Relaxed structures: amorphous SiO2/HfO2 with an oxide layer of 75% Yb and 25% Nd

Each slab has the added oxide between SiO2 below and HfO2 above. Learned potentials melted, quenched and relaxed it. DFT then relaxed only its middle, for up to 12 steps.

A slab (Hf24Nd2O108Si24Yb6), relaxed in r2SCAN:
164
Lattice="10.5 0 0 0 10.5 0 0 0 29" pbc="T T F"
O 7.79 6.24 5.29
O 4.939 6.402 5.342
O 10.41 6.859 5.28
O 6.233 4.165 5.515
O 9.533 4.225 5.621
O 2.525 7.428 5.665
O 0.733 9.463 5.652
O 2.498 0.951 5.83
Si 6.339 5.727 5.845
O 10.414 1.648 5.937
O 7.831 2.153 5.912
Si 9.263 5.832 5.873
Si 0.988 7.881 6.001
O 5.089 1.95 6.074
Si 1.001 0.464 6.278
Si 9.294 2.764 6.346
Si 6.422 2.822 6.383
Si 3.802 6.824 6.457
Si 3.625 1.691 6.742
O 2.949 3.075 7.229
O 4.55 7.909 7.422
O 3.467 5.588 7.49
O 6.349 5.993 7.452
O 9.305 6.053 7.497
O 0.857 7.606 7.603
O 1.061 4.887 7.84
O 0.977 0.293 7.884
O 7.126 8.416 7.927
O 3.947 0.714 7.975
O 9.174 3.035 7.97
O 6.599 3.22 7.97
Si 2.572 4.368 8.103
Si 0.24 6.236 8.233
Si 5.906 7.375 8.157
O 9.079 9.995 8.616
O 6.504 0.295 8.72
Si 7.905 3.385 8.947
Si 7.565 9.588 8.946
Si 0.044 0.03 9.165
Si 4.963 0.597 9.203
O 2.993 4.047 9.627
O 7.856 4.805 9.747
O 5.394 7.301 9.674
O 4.842 2.094 9.8
O 0.441 6.463 9.834
O 4.38 9.811 10.026
O 7.827 2.264 10.105
O 0.948 9.601 10.143
O 10.305 1.316 10.164
Si 4.245 3.424 10.489
O 2.875 7.57 10.489
Si 4.331 8.253 10.502
O 7.449 8.959 10.504
O 5.364 4.604 10.63
Si 1.509 6.797 11.049
Si 6.89 4.982 11.072
Si 7.318 2.169 11.65
O 7.111 6.472 11.684
Si 1.224 9.476 11.746
O 6.156 1.117 11.811
Si 10.123 1.419 11.765
Si 6.781 8.099 11.77
O 3.711 2.938 11.925
O 1.853 5.519 11.903
O 5.138 8.248 11.918
O 0.847 7.932 12.048
O 7.292 3.761 12.114
O 8.605 1.427 12.402
O 0.007 10.427 12.432
O 0.353 2.626 12.452
O 2.541 10.016 12.49
Yb 1.998 3.753 12.893
Yb 4.582 1.158 13.178
O 7.249 8.728 13.191
Yb 8.756 10.045 13.925
O 5.895 2.374 14.177
O 2.944 2.023 14.257
O 1.113 4.059 14.907
O 0.038 8.978 14.945
Nd 2.227 10.095 14.87
O 4.537 10.222 15.027
O 8.339 1.02 15.359
Nd 9.596 2.947 15.423
Yb 5.907 8.569 15.398
O 4.389 7.151 15.512
O 8.109 8.696 15.641
Hf 6.026 3.384 15.743
O 0.973 1.317 15.831
O 4.195 4.228 15.776
O 7.749 4.421 15.79
Hf 2.476 3.041 15.867
Si 9.611 8.496 16.17
O 9.805 7.082 16.975
Hf 4.331 6.076 17.082
O 6.349 7.041 17.148
O 6.034 1.974 17.181
O 2.445 6.948 17.439
O 6.111 9.648 17.404
O 9.799 9.623 17.405
O 2.466 9.754 17.404
Yb 7.84 0.608 17.509
O 2.717 1.847 17.515
O 2.302 4.398 17.512
O 9.704 4.521 17.519
O 9.665 1.825 17.551
O 5.987 4.625 17.636
Hf 7.792 5.616 17.619
Yb 4.404 0.468 17.716
Hf 0.906 0.718 17.859
Hf 0.849 5.792 17.926
O 4.439 7.298 18.83
Hf 6.193 8.349 18.938
O 8.008 7.225 18.998
Hf 2.642 8.395 18.955
Hf 2.742 3.202 19.146
Hf 6.03 3.178 19.101
Hf 9.563 3.16 19.094
O 7.768 2.097 19.154
Hf 9.596 8.47 19.156
O 4.436 1.986 19.291
O 0.911 2.111 19.301
O 0.775 7.309 19.263
O 7.88 4.6 19.423
O 7.907 9.753 19.444
O 4.325 9.703 19.467
O 0.823 9.856 19.493
O 4.281 4.511 19.553
O 0.816 4.625 19.567
O 2.6 3.399 21.156
O 6.098 3.397 21.156
O 9.599 3.398 21.157
O 2.597 8.648 21.157
O 6.099 8.648 21.159
O 9.599 8.648 21.159
O 2.603 5.924 21.349
O 2.6 0.673 21.352
O 6.102 0.673 21.352
O 9.599 0.672 21.357
O 6.099 5.923 21.352
O 9.6 5.921 21.356
Hf 0.851 4.809 21.64
Hf 4.35 4.809 21.641
Hf 7.848 4.81 21.641
Hf 0.85 10.059 21.644
Hf 4.35 10.06 21.641
Hf 7.849 10.059 21.646
Hf 2.601 2.146 22.739
Hf 6.1 2.144 22.739
Hf 9.6 2.144 22.741
Hf 2.601 7.393 22.739
Hf 6.099 7.394 22.742
Hf 9.601 7.394 22.742
O 0.85 3.436 23.11
O 4.349 3.437 23.112
O 7.846 3.436 23.111
O 0.85 8.684 23.114
O 4.346 8.687 23.111
O 7.849 8.686 23.117
O 0.85 0.997 23.166
O 4.351 0.997 23.166
O 7.849 0.997 23.17
O 0.853 6.244 23.165
O 4.351 6.246 23.168
O 7.848 6.247 23.166

A slab (Hf24Nd2O108Si24Yb6), relaxed in r2SCAN:
164
Lattice="10.5 0 0 0 10.5 0 0 0 29" pbc="T T F"
O 7.074 5.351 5.135
O 8.519 3.264 5.206
O 4.987 6.878 5.295
O 9.658 9.838 5.327
O 0.181 1.954 5.475
O 0.359 4.674 5.487
O 10.15 7.222 5.498
O 5.812 2.971 5.573
O 3.707 4.437 5.61
O 2.232 6.563 5.565
O 7.643 7.976 5.576
Si 7.146 3.866 5.804
Si 6.57 6.749 5.786
Si 9.993 3.36 5.898
Si 3.713 6.039 5.958
Si 9.18 8.419 6.002
Si 0.029 0.477 6.126
Si 0.732 6.16 6.066
O 3.584 1.677 6.218
Si 4.358 3.107 6.307
O 1.559 10.446 6.335
Si 2.772 0.63 7.177
O 7.267 3.893 7.428
O 6.54 6.491 7.374
O 9.819 3.483 7.509
O 9.779 0.637 7.571
O 3.912 6.239 7.562
O 9.44 8.628 7.621
O 0.684 6.24 7.697
O 3.672 9.899 7.778
O 4.418 3.445 7.877
O 2.139 1.494 8.405
Si 8.556 4.02 8.383
Si 5.299 6.483 8.386
Si 9.726 9.904 8.647
O 8.817 5.601 8.706
O 5.125 7.975 8.986
Si 10.329 6.156 9.068
Si 3.964 9.069 9.172
Si 4.273 4.034 9.383
O 5.244 5.356 9.512
O 8.433 2.891 9.555
O 0.648 10.079 9.59
O 8.617 10.479 9.642
O 2.702 4.207 9.659
O 2.574 8.361 9.737
O 10.482 7.635 9.803
Si 1.509 1.148 9.858
O 0.364 5.081 10.097
O 0.684 2.459 10.18
Si 8.2 1.443 10.31
O 4.486 10.037 10.33
O 6.598 1.293 10.413
Si 1.14 8.575 10.469
O 4.859 3.165 10.573
Si 1.381 3.934 10.601
O 2.393 0.672 11.09
Si 5.787 2.23 11.46
Si 3.8 0.06 11.715
O 8.87 1.431 11.78
O 1.096 8.75 12.019
O 1.614 3.96 12.127
O 4.712 1.304 12.252
O 6.862 2.868 12.48
O 3.802 9.544 12.911
Si 8.005 1.841 13.154
O 9.539 8.108 13.53
O 7.134 0.566 13.695
Nd 4.06 7.287 13.68
Si 0.584 8.491 13.7
Nd 1.291 3.239 14.249
O 1.633 7.368 14.217
O 9.037 2.328 14.269
Yb 7.866 9.103 14.332
O 2.811 1.533 14.426
O 3.106 4.746 14.448
O 5.553 5.508 14.367
O 6.144 8.081 14.477
Yb 4.826 0.892 14.552
O 0.704 9.83 14.621
O 5.23 2.87 14.885
Si 4.604 4.337 14.993
Yb 2.037 0.362 15.939
O 3.897 7.364 15.854
O 0.725 4.626 15.963
Yb 9.138 1.248 16.214
Yb 2.11 6.266 16.169
Yb 5.822 6.719 16.193
O 8.052 9.839 16.249
O 4.125 10.294 16.226
O 0.613 1.949 16.298
O 4.476 4.78 16.581
Hf 0.607 3.671 17.697
O 9.033 2.687 17.752
O 1.77 7.698 17.785
O 6.044 8.242 17.798
O 2.606 2.627 17.877
O 6.48 5.685 18.007
O 9.607 0.127 18.119
O 2.264 5.137 18.123
O 9.45 8.059 18.138
Hf 4.403 9.536 18.113
O 2.297 10.353 18.136
O 6.069 0.229 18.176
O 5.939 3.07 18.234
O 9.51 5.109 18.221
Hf 7.773 9.348 18.317
Hf 4.055 3.959 18.406
Hf 7.708 4.106 18.568
Hf 0.606 9.149 18.627
O 4.086 7.829 19.328
O 0.633 2.547 19.486
Hf 2.41 1.398 19.574
Hf 2.311 6.604 19.576
Hf 9.483 6.594 19.635
Hf 5.939 6.835 19.575
Hf 9.428 1.468 19.667
Hf 5.935 1.568 19.664
O 7.629 7.874 19.787
O 4.199 0.072 19.939
O 4.113 2.555 19.914
O 7.792 0.076 20.031
O 7.744 2.634 19.975
O 4.226 5.346 19.954
O 0.688 0.102 20.137
O 0.689 5.405 20.147
O 7.725 5.355 20.147
O 0.696 7.879 20.094
O 5.952 1.249 21.728
O 2.447 1.253 21.728
O 9.45 1.252 21.731
O 2.446 6.503 21.73
O 5.951 6.5 21.725
O 9.452 6.501 21.725
O 2.45 3.974 21.925
O 5.95 3.972 21.918
O 9.451 3.973 21.927
O 2.449 9.225 21.927
O 5.951 9.222 21.921
O 9.449 9.224 21.922
Hf 0.701 5.089 22.213
Hf 4.2 5.088 22.209
Hf 7.701 5.087 22.208
Hf 0.698 10.339 22.214
Hf 4.201 10.337 22.21
Hf 7.7 10.339 22.212
Hf 2.45 2.501 23.314
Hf 5.95 2.502 23.311
Hf 9.449 2.501 23.317
Hf 5.95 7.75 23.311
Hf 2.449 7.752 23.315
Hf 9.449 7.75 23.311
O 0.7 1.207 23.689
O 4.199 1.205 23.683
O 7.7 1.206 23.687
O 0.7 3.649 23.741
O 4.201 3.647 23.736
O 7.696 3.649 23.738
O 0.698 6.456 23.688
O 4.202 6.454 23.683
O 7.701 6.456 23.681
O 0.697 8.899 23.739
O 4.201 8.896 23.738
O 7.699 8.898 23.738

A slab (Hf24Nd2O108Si24Yb6), relaxed in r2SCAN:
164
Lattice="10.5 0 0 0 10.5 0 0 0 29" pbc="T T F"
O 1.726 0.815 5.186
O 8.563 4.352 5.24
O 8.873 7.211 5.319
O 9.904 9.843 5.307
O 4.494 1.259 5.385
O 7.326 1.817 5.51
O 9.898 2.016 5.544
O 2.766 3.223 5.567
Si 0.227 0.651 5.848
O 5.592 3.574 5.791
O 6.58 5.995 5.848
Si 2.967 1.622 5.878
Si 8.563 2.838 5.925
Si 8.208 5.837 5.896
Si 5.797 2.002 6.053
O 1.761 5.754 6.072
Si 9.53 8.482 6.135
Si 2.728 4.519 6.521
Si 5.654 4.928 6.657
O 0.451 7.987 6.689
O 4.114 5.325 6.782
Si 1.43 6.865 7.223
O 8.553 8.902 7.348
O 0.432 0.506 7.464
O 2.876 1.287 7.473
O 8.455 3.114 7.539
O 8.64 5.703 7.466
O 5.712 1.647 7.624
O 2.188 3.916 7.936
O 2.737 7.598 7.853
O 6.353 4.644 8.103
O 4.356 9.7 8.127
Si 7.969 4.474 8.313
Si 1.719 0.686 8.447
O 0.811 6.047 8.475
Si 5.373 0.386 8.614
Si 3.234 8.77 8.821
Si 8.082 9.222 8.846
O 6.681 10.021 8.766
O 2.012 9.771 9.138
Si 1.619 4.842 9.187
O 1.508 1.788 9.597
O 7.765 7.869 9.731
O 8.408 4.55 9.813
O 9.195 10.042 9.754
O 4.919 0.985 10.046
O 2.833 5.506 10.03
O 0.582 4.117 10.179
O 3.681 8.073 10.214
Si 3.586 6.627 10.914
Si 0.794 1.895 11.036
Si 9.592 4.267 10.984
O 9.764 2.517 11.106
Nd 7.263 6.263 11.268
Si 9.779 9.88 11.269
O 4.374 3.232 11.434
O 9.938 5.879 11.372
O 5.021 6.06 11.354
O 0.549 0.351 11.452
Si 4.719 1.682 11.49
O 10.397 8.43 11.654
O 8.37 4.166 12.139
O 1.673 2.522 12.248
O 3.634 0.786 12.379
O 2.836 6.667 12.379
Si 9.989 7.079 12.433
O 8.671 10.357 12.39
O 6.051 1.569 12.464
Yb 8.122 2.041 12.493
Yb 4.25 4.645 13.01
O 8.472 7.306 13.001
Si 2.56 1.618 13.311
O 0.498 6.776 13.649
O 6.098 5.208 13.811
Si 2.12 6.772 13.87
O 3.516 2.712 14.126
Yb 8.262 9.123 14.22
O 10.224 3.175 14.308
O 1.675 0.815 14.366
O 2.527 5.29 14.435
O 7.59 2.436 14.481
Hf 5.55 1.464 14.621
O 2.532 8.034 14.732
O 6.735 10.409 14.863
Si 8.932 2.971 15.257
Yb 1.476 3.645 15.404
O 7.018 7.733 15.435
Hf 6.891 5.736 15.509
O 4.294 0.184 15.594
O 9.853 9.108 15.555
Yb 1.464 9.605 15.617
O 8.545 4.467 15.896
O 5.254 2.489 16.214
O 9.369 1.825 16.327
Yb 5.712 9.239 16.377
O 5.325 5.388 16.549
O 2.688 3.048 17.17
O 0.482 4.146 17.246
O 2.167 0.231 17.305
Hf 3.904 1.359 17.268
O 2.721 6.025 17.466
O 7.839 6.229 17.573
Nd 9.26 8.268 17.626
O 7.577 10.074 17.62
Hf 4.015 4.604 17.763
O 1.045 8.352 17.753
O 7.644 3.052 17.862
Hf 9.15 4.599 17.991
Hf 8.803 1.289 18.119
O 5.718 8.067 18.345
O 4.942 10.479 18.257
O 4.639 2.711 18.712
O 10.203 6.219 18.714
O 10.095 10.36 18.733
Hf 1.619 6.683 18.929
O 9.947 2.752 19.034
Hf 1.397 3.078 19.04
Hf 1.524 9.975 19.04
O 5.331 5.065 19.247
Hf 6.681 6.56 19.195
Hf 6.47 9.821 19.281
Hf 6.404 3.204 19.359
O 2.276 1.343 19.637
O 2.396 4.725 19.632
O 7.392 1.246 19.713
O 7.858 4.782 19.755
O 2.515 8.327 19.779
O 7.811 8.261 19.762
O 1.272 3.042 21.366
O 6.522 3.042 21.372
O 1.27 6.543 21.367
O 6.52 6.544 21.372
O 1.27 10.041 21.367
O 6.519 10.043 21.373
O 3.801 3.043 21.566
O 9.049 3.043 21.569
O 3.799 6.542 21.566
O 9.047 6.546 21.57
O 3.798 10.043 21.567
O 9.047 10.044 21.57
Hf 2.687 1.293 21.85
Hf 7.936 1.294 21.858
Hf 2.688 4.791 21.851
Hf 7.938 4.794 21.856
Hf 2.686 8.292 21.851
Hf 7.934 8.294 21.859
Hf 0.025 3.043 22.954
Hf 5.273 3.042 22.956
Hf 0.023 6.543 22.954
Hf 5.27 6.541 22.956
Hf 0.023 10.043 22.954
Hf 5.27 10.042 22.957
O 1.318 1.294 23.322
O 6.567 1.292 23.329
O 1.319 4.791 23.322
O 6.567 4.792 23.326
O 1.318 8.293 23.325
O 6.566 8.293 23.331
O 4.125 1.294 23.379
O 9.378 1.294 23.383
O 4.126 4.793 23.38
O 9.379 4.795 23.382
O 4.125 8.293 23.378
O 9.378 8.295 23.383

A slab (Hf24Nd2O108Si24Yb6), relaxed in r2SCAN:
164
Lattice="10.5 0 0 0 10.5 0 0 0 29" pbc="T T F"
O 9.453 1.031 5.26
O 2.692 1.472 5.273
O 0.976 9.902 5.252
O 3.424 9.337 5.445
O 3.265 4.152 5.495
O 4.354 6.725 5.518
O 9.105 8.671 5.459
O 8.498 3.562 5.642
Si 9.963 10.041 5.772
O 0.69 3.065 5.891
O 5.934 4.643 5.93
Si 2.359 10.477 5.867
Si 2.338 2.895 6.023
O 8.193 6.123 5.986
Si 9.647 2.476 6.055
Si 4.397 5.188 6.133
Si 4.208 8.184 6.265
Si 7.524 4.675 6.37
O 5.645 8.907 6.544
Si 8.807 7.499 6.592
O 9.979 10.101 7.394
O 2.252 0.192 7.5
O 10.143 7.243 7.455
O 9.347 2.107 7.618
O 2.799 2.696 7.579
O 3.351 7.867 7.619
O 7.481 0.161 7.746
O 3.961 5.355 7.702
O 7.769 8.031 7.699
Si 6.704 9.219 7.729
O 7.533 4.379 7.957
Si 9.003 0.622 8.175
Si 2.952 1.328 8.444
Si 3.072 6.487 8.454
O 1.5 6.109 8.587
O 4.458 0.77 8.708
Si 0.01 6.63 8.899
O 5.93 9.133 9.14
O 9.386 5.572 9.356
Si 7.911 4.843 9.49
O 9.046 0.722 9.806
O 2.125 1.253 9.795
Si 4.996 10.244 9.855
O 3.583 6.792 9.974
O 6.724 5.676 10.149
O 0.184 7.596 10.227
O 3.718 9.449 10.453
O 8.231 3.63 10.566
O 2.789 3.474 10.932
O 5.762 0.574 10.96
Si 1.936 2.119 11.115
O 0.294 2.359 11.106
Si 3.745 7.97 11.101
Si 9.799 1.011 11.235
O 1.284 5.524 11.353
Yb 6.902 2.13 11.514
Si 0.95 7.098 11.559
O 0.017 10.225 11.78
O 2.257 8.034 11.907
Yb 5.931 5.865 12.031
O 4.992 7.759 12.045
Si 2.472 4.61 12.078
O 2.351 1.317 12.45
O 8.786 1.691 12.354
Yb 9.635 4.005 12.393
O 5.827 3.707 12.482
O 3.751 5.363 12.581
O 0.161 7.07 12.967
O 1.459 3.78 13.108
O 7.913 5.499 13.086
Yb 1.436 9.899 13.248
O 6.426 1.636 13.789
Si 5.662 3.102 13.96
Hf 2.044 2.191 14.373
O 4.164 2.647 14.395
O 9.234 3.691 14.427
O 0.413 1.067 14.505
Si 0.596 7.086 14.574
O 2.785 0.254 14.749
Yb 4.792 0.571 14.916
Nd 8.656 1.428 14.944
O 0.943 8.62 14.862
Hf 8.16 5.31 15.028
O 1.952 6.222 15.025
O 6.468 3.863 15.141
O 8.774 9.571 15.222
O 9.826 6.419 15.281
O 7.053 7.181 15.433
O 6.235 9.757 15.577
O 1.972 3.675 15.734
Si 7.511 8.735 15.706
Si 2.7 5.128 15.98
O 4.258 5.236 16.431
Nd 0.702 10.11 16.788
O 4.721 1.245 16.972
O 9.822 1.869 17.028
O 7.277 1.415 17.249
O 7.268 5.132 17.232
O 1.945 1.609 17.342
Yb 6.006 3.219 17.336
O 2.047 8.244 17.424
O 9.939 8.238 17.382
O 7.388 8.608 17.401
O 10.021 4.993 17.47
O 2.002 5.219 17.499
O 4.86 8.514 17.488
Hf 6.033 6.837 17.576
Hf 0.669 3.232 17.684
Hf 5.956 10.265 17.768
Hf 0.607 6.764 17.927
O 4.403 3.285 18.718
Hf 3.259 1.448 18.818
Hf 8.635 1.532 18.814
O 9.723 10.347 18.82
Hf 8.578 4.965 18.918
O 4.574 6.507 18.914
Hf 3.313 8.546 18.889
Hf 3.363 4.964 18.999
Hf 8.751 8.588 18.963
O 4.516 10.359 19.14
O 9.764 3.211 19.192
O 7.221 3.307 19.239
O 1.937 3.281 19.346
O 7.197 6.798 19.256
O 2.06 10.228 19.307
O 9.733 6.73 19.373
O 7.243 10.27 19.369
O 2.011 6.758 19.454
O 3.131 1.515 21.007
O 8.382 1.515 21.009
O 3.131 5.009 21.005
O 8.38 5.011 21.01
O 3.13 8.514 21.003
O 8.379 8.512 21.008
O 0.603 1.518 21.203
O 5.853 1.51 21.197
O 0.601 5.013 21.201
O 5.853 5.007 21.202
O 0.602 8.514 21.203
O 5.851 8.509 21.199
Hf 1.721 3.266 21.491
Hf 6.971 3.259 21.49
Hf 1.716 6.763 21.487
Hf 6.967 6.759 21.491
Hf 1.717 10.265 21.489
Hf 6.968 10.26 21.49
Hf 4.385 1.509 22.591
Hf 9.634 1.514 22.594
Hf 4.382 5.007 22.591
Hf 9.633 5.011 22.594
Hf 4.38 8.508 22.588
Hf 9.63 8.512 22.593
O 0.282 3.265 23.02
O 3.09 3.263 22.966
O 5.532 3.256 23.016
O 8.339 3.263 22.967
O 0.278 6.761 23.016
O 3.086 6.764 22.958
O 5.527 6.757 23.014
O 8.335 6.766 22.965
O 0.279 10.264 23.015
O 3.087 10.26 22.962
O 5.529 10.259 23.012
O 8.337 10.263 22.965

A slab (Hf24Nd2O108Si24Yb6), relaxed in r2SCAN:
164
Lattice="10.5 0 0 0 10.5 0 0 0 29" pbc="T T F"
O 9.097 1.572 5.057
O 8.231 4.339 5.146
O 7.171 6.848 5.147
O 8.261 9.441 5.203
O 0.413 10.182 5.447
Si 9.341 0.075 5.708
Si 8.939 3.014 5.849
O 5.529 4.785 5.818
Si 7.1 5.345 5.828
Si 7.196 8.347 5.835
O 3.192 10.084 5.798
O 5.653 8.899 5.853
O 5.599 0.946 6.032
O 2.897 3.779 6.27
O 10.487 3.394 6.36
Si 4.717 10.113 6.418
Si 1.708 10.411 6.43
O 1.726 1.472 6.869
O 7.702 2.66 6.873
Si 1.526 3.075 6.934
Si 4.393 4.19 6.876
Si 6.295 1.896 7.17
O 9.164 0.213 7.326
O 7.541 5.536 7.387
O 7.702 8.119 7.365
O 5.116 2.912 7.572
O 1.435 9.415 7.686
O 3.376 7.738 8.01
O 4.487 10.1 8.027
O 4.138 5.215 8.109
Si 7.386 6.855 8.331
O 6.744 0.899 8.361
O 1.603 3.578 8.467
Si 3.019 9.257 8.459
Si 8.28 0.438 8.646
Si 4.286 6.65 8.787
O 5.848 6.997 8.83
O 8.423 6.556 9.537
O 9.689 4.14 9.789
Si 0.778 3.604 9.914
O 8.8 0.169 10.037
O 2.982 9.634 10.001
O 3.861 6.795 10.315
Si 8.784 5.309 10.534
O 0.895 2.152 10.623
O 1.478 4.699 10.876
O 7.377 4.857 11.23
O 6.063 8.099 11.48
Si 3.403 10.034 11.52
O 4.685 0.576 11.624
Si 4.638 7.312 11.62
O 9.771 5.839 11.755
O 5.39 3.219 11.952
Si 0.961 5.702 12.045
O 2.083 0.218 12.132
Si 0.936 1.401 12.101
O 1.804 7.021 12.134
O 7.305 1.524 12.307
Si 6.135 4.641 12.336
O 3.742 8.587 12.265
O 9.971 0.769 12.358
Si 5.646 1.657 12.431
O 5.032 5.886 12.353
O 7.981 9.517 12.636
Si 8.487 0.517 12.898
Si 6.787 8.489 12.908
O 1.301 2.397 13.283
O 7.381 7.12 13.539
O 0.913 5.173 13.59
O 6.813 4.517 13.795
O 5.425 1.481 14.017
Yb 9.023 5.822 13.959
O 5.707 8.915 14.061
O 10.397 7.616 14.241
Nd 2.297 7.278 14.358
O 8.518 0.842 14.52
O 9.229 3.844 14.761
Yb 7.349 2.717 14.92
Yb 0.744 3.485 14.911
O 4.262 5.987 15.358
Yb 6.299 7.178 15.442
Nd 4.685 0.017 15.698
Si 10.125 7.583 15.842
O 2.757 9.162 15.89
O 8.637 6.937 15.965
O 0.713 1.855 16.312
O 5.555 2.672 16.314
O 0.861 6.527 16.266
Yb 9.497 0.589 16.503
O 10.429 9.078 16.482
Hf 4.656 4.41 16.559
O 6.248 9.042 16.593
O 6.422 5.497 16.819
O 8.029 2.121 16.882
O 2.749 3.905 17.154
Hf 1.79 9.172 17.669
O 2.842 0.543 17.872
Hf 1.534 2.189 18.125
O 2.849 7.495 18.063
O 5.41 0.547 18.183
Yb 1.49 5.78 18.223
Hf 6.688 2.156 18.317
O 0.325 3.87 18.334
O 0.252 0.484 18.415
O 5.5 3.987 18.517
O 5.365 7.445 18.516
Hf 6.554 9.217 18.522
O 8.026 0.106 18.601
O 0.395 7.683 18.615
Hf 6.733 5.961 18.722
O 7.868 7.754 18.92
O 8.507 5.42 19.439
O 3.056 2.397 19.615
O 8.323 2.474 19.595
Hf 4 0.536 19.691
O 3.165 5.58 19.709
O 2.856 9.341 19.717
Hf 3.859 7.559 19.796
Hf 9.476 0.613 19.939
Hf 9.576 7.353 19.936
Hf 9.705 3.919 19.956
Hf 4.268 3.953 20.117
O 5.406 9.344 20.249
O 5.538 2.149 20.305
O 0.357 2.177 20.328
O 0.362 5.693 20.346
O 5.668 5.64 20.401
O 9.931 9.256 20.497
O 2.199 0.469 21.917
O 7.451 0.476 21.923
O 2.201 3.973 21.918
O 7.452 3.967 21.923
O 2.201 7.471 21.922
O 7.45 7.471 21.922
O 4.923 0.472 22.113
O 10.172 0.47 22.112
O 4.924 3.97 22.116
O 10.174 3.972 22.114
O 4.925 7.47 22.117
O 10.172 7.471 22.116
Hf 0.788 2.221 22.398
Hf 6.041 2.221 22.409
Hf 0.789 5.722 22.404
Hf 6.038 5.72 22.406
Hf 0.788 9.221 22.402
Hf 6.038 9.222 22.404
Hf 3.452 0.469 23.502
Hf 8.704 0.471 23.507
Hf 3.451 3.969 23.505
Hf 8.704 3.97 23.507
Hf 3.453 7.469 23.506
Hf 8.703 7.471 23.506
O 2.158 2.222 23.872
O 4.599 2.219 23.931
O 7.409 2.224 23.886
O 9.852 2.22 23.927
O 2.158 5.721 23.879
O 4.599 5.719 23.93
O 7.409 5.722 23.879
O 9.85 5.721 23.93
O 2.158 9.225 23.877
O 4.599 9.22 23.928
O 7.408 9.225 23.877
O 9.85 9.221 23.93

A slab (Hf24Nd2O108Si24Yb6), relaxed in r2SCAN:
164
Lattice="10.5 0 0 0 10.5 0 0 0 29" pbc="T T F"
O 8.393 4.509 5.076
O 8.244 7.063 5.066
O 7.973 9.884 5.151
O 0.347 5.81 5.287
O 7.394 2.097 5.418
O 5.726 4.216 5.551
O 3.001 4.612 5.58
Si 9.213 5.822 5.603
O 9.852 1.128 5.755
Si 8.248 0.815 5.927
Si 7.237 3.66 5.855
Si 8.273 8.459 5.908
O 0.649 3.451 5.998
Si 1.443 4.853 6.091
O 4.195 2.248 6.188
Si 4.308 3.884 6.275
O 9.821 8.393 6.344
Si 0.405 1.994 6.635
O 1.873 1.411 6.885
O 9.158 5.789 7.229
O 1.326 9.439 7.154
Si 3.43 1.327 7.275
O 7.431 8.527 7.323
O 3.8 10.243 7.38
O 7.784 0.582 7.481
O 7.485 3.846 7.468
O 1.698 5.361 7.621
Si 0.031 8.687 7.747
O 4.382 4.26 7.878
O 3.086 7.684 7.942
O 10.147 2.132 8.03
Si 2.68 9.255 8.002
Si 8.338 4.94 8.326
Si 7.905 9.722 8.362
Si 1.965 6.646 8.56
O 0.535 7.417 8.617
O 3.798 1.893 8.747
O 9.495 9.501 8.691
Si 4.488 3.29 9.165
O 9.401 4.2 9.321
O 7.436 5.706 9.429
Si 10.25 2.838 9.476
O 2.484 9.85 9.518
O 5.939 2.912 9.738
O 7.042 9.751 9.704
O 1.194 3.426 9.874
O 2.176 6.212 10.065
O 3.69 3.908 10.42
O 9.838 1.813 10.662
Si 2.407 0.005 11.015
Si 2.329 3.239 11.021
Si 7.456 5.374 11.053
O 2.51 1.646 11.205
Si 6.41 2.725 11.281
Si 7.28 10.11 11.264
O 7.679 3.748 11.355
O 0.866 10.194 11.442
O 6.579 1.086 11.548
O 8.84 10.11 11.595
Si 10.088 0.614 11.747
O 6.061 5.847 11.744
Nd 0.663 6.066 11.656
O 8.636 6.215 11.817
O 3.478 9.895 12.005
O 2.023 4.202 12.283
O 6.601 9.075 12.293
O 5.387 3.237 12.429
O 2.554 6.999 12.615
Yb 4.07 5.316 12.885
O 10.17 1.127 13.279
Yb 7.073 7.01 13.348
Yb 5.046 10.195 13.258
O 7.818 2.051 13.928
O 5.072 6.927 13.925
O 0.433 7.325 13.98
Si 2.067 7.355 14.12
Hf 6.279 3.237 14.315
O 7.131 5.063 14.381
Si 9.079 1.25 14.505
O 5.159 1.353 14.525
O 4.255 3.735 14.926
O 2.837 6.16 14.923
O 8.586 10.206 14.905
O 2.54 8.668 15.01
O 5.512 9.246 15.102
Yb 9.848 8.439 15.445
O 7.848 7.691 15.506
O 9.806 2.074 15.709
Hf 4.601 7.5 15.794
Hf 4.09 1.889 16.078
O 1.489 3.591 16.226
O 6.745 3.184 16.272
Hf 7.019 9.556 16.36
Yb 7.327 5.342 16.519
Yb 3.111 4.865 16.566
O 5.266 5.825 16.595
O 0.163 10.083 16.689
O 2.903 0.474 16.801
Si 0.11 3.026 16.794
Hf 1.974 9.213 17.021
O 7.891 0.666 17.19
O 5.467 0.793 17.247
O 0.408 7.644 17.186
O 9.513 4.175 17.308
O 3.159 7.45 17.258
O 5.811 8.296 17.422
O 4.236 3.177 17.632
Hf 6.774 2.223 17.991
O 0.429 2.047 18.081
Hf 9.64 0.543 18.171
O 8.256 6.38 18.324
O 8.331 8.912 18.327
O 6.792 4.288 18.565
O 3.12 5.278 18.73
Hf 9.976 7.469 18.928
O 2.731 9.222 18.904
O 8.502 2.266 18.999
Nd 4.188 0.38 19.12
Hf 6.783 7.84 19.139
Hf 8.761 4.355 19.228
Hf 4.788 4.342 19.26
Hf 3.293 7.254 19.301
O 0.018 9.745 19.444
O 5.436 2.398 19.718
O 5.246 6.34 19.663
O 10.119 5.645 19.865
O 1.474 7.126 19.922
O 5.704 9.304 20.036
O 7.389 6.865 20.843
O 9.661 7.888 21.026
O 9.177 3.683 21.189
O 4.046 4.224 21.338
O 6.677 0.843 21.447
Hf 10.471 9.754 21.412
O 4.064 0.845 21.498
O 9.384 0.947 21.476
O 6.574 4.29 21.457
O 4.114 7.694 21.462
O 1.292 4.317 21.681
Hf 0.623 6.313 21.664
Hf 5.554 2.571 21.834
Hf 0.222 2.515 21.941
Hf 5.66 6.104 21.864
O 1.364 0.658 22.005
O 1.386 8.262 22.211
Hf 5.461 9.784 22.177
Hf 8.235 7.526 22.535
O 6.259 8.052 22.666
Hf 8.146 4.218 22.859
O 9.539 5.95 22.871
Hf 8.014 0.904 23.012
Hf 2.84 4.32 22.983
O 8.974 9.425 22.974
Hf 2.939 1.04 23.145
Hf 3.08 7.667 23.12
O 6.908 2.656 23.342
O 4.187 2.641 23.374
O 4.265 5.932 23.383
O 7.109 5.892 23.361
O 1.81 6.075 23.425
O 1.709 2.65 23.546
O 9.383 2.574 23.493
O 3.641 9.621 23.569
O 6.398 10.461 23.752
